Relaxed structures: Pmn21 Cu3AsS4(010) on Fm-3m Li2Se(111)

2 cells of Cu3AsS4(010) on 6 of Li2Se(111), with [100] along [1-21]; the film is strained by +3.4% and −0.6% in the plane and −0.8% along its normal. The learned potential PET-MAD placed the film on the substrate, for up to three pairs of terminations. DFT then relaxed up to 6 Å on each side of the interface, with the rest of the substrate held and the rest of the film rigid, and the same atoms of each slab alone.

The interface (16 As, 48 Cu, 72 Li, 64 S and 36 Se atoms), relaxed in r2SCAN+rVV10:
236
Lattice="0 7.292 0 -12.6302 0 0 0 0 57.6" pbc="T T F"
Li -12.628 0.001 6.702
Li -8.418 0.001 6.702
Li -4.208 0.001 6.702
Li -10.523 3.648 6.702
Li -6.313 3.648 6.702
Li -2.103 3.648 6.702
Se -10.524 1.215 7.375
Se -6.314 1.215 7.375
Se -2.104 1.215 7.375
Se -8.419 4.861 7.375
Se -4.209 4.861 7.375
Se 0.001 4.861 7.375
Li -12.626 2.435 8.272
Li -8.416 2.435 8.272
Li -4.206 2.435 8.272
Li -10.521 6.081 8.272
Li -6.311 6.081 8.272
Li -2.101 6.081 8.272
Li -10.526 1.214 9.964
Li -6.316 1.214 9.964
Li -2.106 1.214 9.964
Li -8.421 4.86 9.964
Li -4.211 4.86 9.964
Li -0.001 4.86 9.964
Se -8.423 2.43 10.835
Se -4.213 2.43 10.835
Se -0.003 2.43 10.835
Se -10.528 6.076 10.835
Se -6.318 6.076 10.835
Se -2.108 6.076 10.835
Li -8.42 0 11.676
Li -4.21 0 11.676
Li 0 0 11.676
Li -10.525 3.646 11.676
Li -6.315 3.646 11.676
Li -2.105 3.646 11.676
Li -8.42 2.431 13.395
Li -4.21 2.431 13.395
Li 0 2.431 13.395
Li -10.525 6.077 13.395
Li -6.315 6.077 13.395
Li -2.105 6.077 13.395
Se -8.42 0 14.255
Se -4.21 0 14.255
Se 0 0 14.255
Se -10.525 3.646 14.255
Se -6.315 3.646 14.255
Se -2.105 3.646 14.255
Li -10.525 1.215 15.114
Li -6.315 1.215 15.114
Li -2.105 1.215 15.114
Li -8.42 4.861 15.114
Li -4.21 4.861 15.114
Li 0 4.861 15.114
Li -8.42 0 16.833
Li -4.21 0 16.833
Li 0 0 16.833
Li -10.525 3.646 16.833
Li -6.315 3.646 16.833
Li -2.105 3.646 16.833
Se -10.525 1.215 17.692
Se -6.315 1.215 17.692
Se -2.105 1.215 17.692
Se -8.42 4.861 17.692
Se -4.21 4.861 17.692
Se 0 4.861 17.692
Li -8.42 2.431 18.551
Li -4.21 2.431 18.551
Li 0 2.431 18.551
Li -10.525 6.077 18.551
Li -6.315 6.077 18.551
Li -2.105 6.077 18.551
Li -10.525 1.215 20.27
Li -6.315 1.215 20.27
Li -2.105 1.215 20.27
Li -8.42 4.861 20.27
Li -4.21 4.861 20.27
Li 0 4.861 20.27
Se -12.624 2.43 21.113
Se -8.427 2.426 21.127
Se -4.216 2.411 21.112
Se -10.523 6.071 21.13
Se -6.311 6.085 21.145
Se -2.115 6.088 21.128
Li -10.526 3.642 22.014
Li -6.31 3.643 21.977
Li -2.118 3.645 21.953
Li -12.628 7.29 21.992
Li -8.428 7.286 21.995
Li -4.211 7.288 22.028
Li -8.417 2.431 23.691
Li -4.223 2.399 23.681
Li -0.014 2.453 23.671
Li -10.551 6.037 23.711
Li -6.312 6.085 23.733
Li -2.11 6.082 23.705
Se -6.3 3.628 24.512
Se -2.136 3.643 24.467
Se -10.542 3.644 24.639
Se -8.447 7.273 24.606
Se 0 7.282 24.566
Se -4.209 0.001 24.766
Li -10.559 1.208 25.206
Li -4.22 4.793 25.244
Li -2.049 1.286 25.285
Li -8.377 4.812 25.299
Li -6.365 1.262 25.398
Li -0.084 4.862 25.359
S -7.716 1.646 27.605
S -1.425 1.589 27.735
S -7.763 5.306 27.676
S -1.347 5.284 27.671
Cu -3.574 1.625 28.144
Cu -9.818 1.618 28.215
Cu -9.893 5.256 28.179
Cu -3.475 5.311 28.196
S -4.677 3.485 28.513
S -11.023 3.425 28.598
As -0.677 3.439 28.726
As -6.98 3.469 28.679
S -10.983 7.097 28.768
Cu -6.969 7.136 28.801
S -4.673 7.098 28.784
Cu -0.627 7.077 28.878
Cu -10.078 3.442 30.7
Cu -3.786 3.464 30.656
S -7.775 3.451 30.794
S -1.483 3.454 30.819
As -10.097 7.093 30.87
S -7.82 7.101 30.931
As -3.807 7.104 30.881
S -1.529 7.095 30.972
S -10.911 1.642 31.904
Cu -6.875 1.649 31.861
Cu -0.559 1.649 31.863
S -4.597 1.667 31.896
S -10.905 5.249 31.901
Cu -6.88 5.258 31.86
S -4.601 5.252 31.901
Cu -0.551 5.251 31.863
Cu -10.069 1.616 34.032
S -7.762 1.634 33.982
Cu -3.754 1.616 34.032
S -1.447 1.634 33.982
Cu -10.061 5.281 34.032
S -7.763 5.266 33.98
Cu -3.746 5.281 34.032
S -1.448 5.266 33.98
As -6.938 3.45 35.041
As -0.623 3.45 35.041
S -10.958 3.452 35.013
S -4.643 3.452 35.013
S -10.94 7.094 35.116
Cu -6.936 7.094 35.111
S -4.625 7.094 35.116
Cu -0.621 7.094 35.111
Cu -10.093 3.45 37.124
Cu -3.778 3.45 37.124
S -7.785 3.452 37.114
S -1.47 3.452 37.114
As -10.095 7.099 37.19
S -7.8 7.097 37.218
As -3.78 7.099 37.19
S -1.484 7.097 37.218
Cu -6.91 1.64 38.2
Cu -0.595 1.64 38.2
Cu -6.908 5.263 38.2
Cu -0.593 5.263 38.2
S -10.924 1.621 38.251
S -4.609 1.621 38.251
S -10.92 5.282 38.251
S -4.605 5.282 38.251
S -7.762 1.634 40.317
S -1.447 1.634 40.317
S -7.763 5.266 40.314
S -1.448 5.266 40.314
Cu -10.069 1.616 40.366
Cu -3.754 1.616 40.366
Cu -10.061 5.281 40.367
Cu -3.746 5.281 40.367
S -10.958 3.452 41.348
S -4.643 3.452 41.348
As -6.938 3.45 41.375
As -0.623 3.45 41.375
Cu -6.936 7.094 41.445
Cu -0.621 7.094 41.445
S -10.94 7.094 41.451
S -4.625 7.094 41.451
S -7.785 3.452 43.449
S -1.47 3.452 43.449
Cu -10.093 3.45 43.458
Cu -3.778 3.45 43.458
As -10.095 7.099 43.524
As -3.78 7.099 43.524
S -7.8 7.097 43.552
S -1.484 7.097 43.552
Cu -6.91 1.64 44.535
Cu -0.595 1.64 44.535
Cu -6.908 5.263 44.535
Cu -0.593 5.263 44.535
S -10.924 1.621 44.585
S -4.609 1.621 44.585
S -10.92 5.282 44.586
S -4.605 5.282 44.586
S -7.756 5.302 46.649
S -1.441 5.302 46.649
Cu -10.046 1.607 46.69
S -7.756 1.604 46.651
Cu -3.731 1.607 46.69
S -1.441 1.604 46.651
Cu -10.043 5.302 46.696
Cu -3.728 5.302 46.696
S -10.974 3.454 47.616
As -6.937 3.454 47.641
S -4.659 3.454 47.616
As -0.621 3.454 47.641
S -10.915 7.102 47.783
S -4.6 7.102 47.783
Cu -6.914 7.098 47.882
Cu -0.599 7.098 47.882
S -7.811 3.455 49.715
S -1.496 3.455 49.715
Cu -10.144 3.455 49.753
Cu -3.829 3.455 49.753
As -10.106 7.106 49.891
As -3.79 7.106 49.891
S -7.813 7.101 50.036
S -1.498 7.101 50.036
Cu -6.632 1.657 50.268
Cu -0.317 1.657 50.268
Cu -6.626 5.253 50.264
Cu -0.311 5.253 50.264
S -10.864 1.617 50.935
S -4.549 1.617 50.935
S -10.858 5.3 50.934
S -4.543 5.3 50.934

The strained slab of Pmn21 Cu3AsS4(010) alone (16 As, 48 Cu and 64 S atoms), relaxed in r2SCAN+rVV10:
128
Lattice="0 7.292 0 -12.6302 0 0 0 0 38.4" pbc="T T F"
S -7.74 1.622 7.556
S -1.425 1.622 7.556
S -7.742 5.258 7.556
S -1.427 5.258 7.556
Cu -9.832 1.61 8.202
Cu -3.517 1.61 8.201
Cu -9.833 5.268 8.202
Cu -3.518 5.268 8.202
S -11.028 3.439 8.456
S -4.713 3.439 8.456
As -7.006 3.44 8.598
As -0.691 3.44 8.598
S -11.006 7.086 8.735
Cu -6.991 7.085 8.719
S -4.691 7.086 8.734
Cu -0.676 7.085 8.719
Cu -10.102 3.439 10.584
Cu -3.787 3.439 10.584
S -7.797 3.439 10.711
S -1.482 3.439 10.711
As -10.124 7.085 10.819
As -3.809 7.085 10.818
S -7.844 7.085 10.857
S -1.529 7.085 10.857
S -10.933 1.649 11.822
Cu -6.899 1.634 11.783
S -4.618 1.649 11.822
Cu -0.584 1.635 11.783
S -10.933 5.229 11.823
Cu -6.899 5.243 11.782
S -4.618 5.229 11.823
Cu -0.584 5.243 11.782
Cu -10.096 1.603 13.95
S -7.789 1.621 13.9
Cu -3.781 1.603 13.95
S -1.474 1.621 13.9
S -7.79 5.252 13.898
S -1.475 5.252 13.898
Cu -10.088 5.268 13.95
Cu -3.773 5.268 13.95
S -10.986 3.439 14.932
S -4.67 3.439 14.932
As -6.965 3.436 14.959
As -0.65 3.436 14.959
S -10.967 7.081 15.034
Cu -6.963 7.081 15.029
S -4.652 7.081 15.034
Cu -0.648 7.081 15.029
Cu -10.12 3.436 17.042
S -7.812 3.439 17.032
Cu -3.805 3.436 17.042
S -1.497 3.439 17.032
As -10.122 7.086 17.108
S -7.827 7.084 17.136
As -3.807 7.086 17.108
S -1.512 7.084 17.136
Cu -6.937 1.626 18.119
Cu -0.622 1.626 18.119
Cu -6.936 5.25 18.118
Cu -0.621 5.25 18.118
S -10.951 1.608 18.169
S -4.636 1.608 18.169
S -10.947 5.269 18.17
S -4.632 5.269 18.17
S -7.789 1.621 20.235
S -1.474 1.621 20.235
S -7.79 5.252 20.233
S -1.475 5.252 20.233
Cu -10.096 1.603 20.284
Cu -3.781 1.603 20.284
Cu -10.088 5.268 20.285
Cu -3.773 5.268 20.285
S -10.986 3.439 21.266
As -6.965 3.436 21.294
S -4.67 3.439 21.266
As -0.65 3.436 21.294
S -10.967 7.081 21.369
Cu -6.963 7.081 21.363
S -4.652 7.081 21.369
Cu -0.648 7.081 21.363
Cu -10.12 3.436 23.377
S -7.812 3.439 23.367
Cu -3.805 3.436 23.377
S -1.497 3.439 23.367
As -10.122 7.086 23.442
As -3.807 7.086 23.442
S -7.827 7.084 23.471
S -1.512 7.084 23.471
S -10.951 1.608 24.504
Cu -6.937 1.626 24.453
S -4.636 1.608 24.504
Cu -0.622 1.626 24.453
Cu -6.936 5.25 24.453
Cu -0.621 5.25 24.453
S -10.947 5.269 24.504
S -4.632 5.269 24.504
Cu -10.073 1.594 26.609
S -7.783 1.591 26.57
Cu -3.758 1.594 26.609
S -1.468 1.591 26.57
Cu -10.07 5.289 26.614
S -7.784 5.289 26.567
Cu -3.755 5.289 26.614
S -1.468 5.289 26.567
S -11.002 3.441 27.534
S -4.686 3.441 27.534
As -6.964 3.44 27.559
As -0.648 3.44 27.559
S -10.942 7.088 27.702
S -4.627 7.088 27.702
Cu -6.941 7.085 27.8
Cu -0.626 7.085 27.8
S -7.839 3.442 29.633
S -1.524 3.442 29.633
Cu -10.171 3.442 29.671
Cu -3.856 3.442 29.671
As -10.133 7.093 29.809
As -3.818 7.093 29.809
S -7.84 7.088 29.954
S -1.525 7.088 29.954
Cu -6.659 1.644 30.186
Cu -0.344 1.644 30.186
Cu -6.653 5.24 30.182
Cu -0.338 5.24 30.182
S -10.891 1.604 30.853
S -4.576 1.604 30.853
S -10.885 5.287 30.852
S -4.57 5.287 30.852
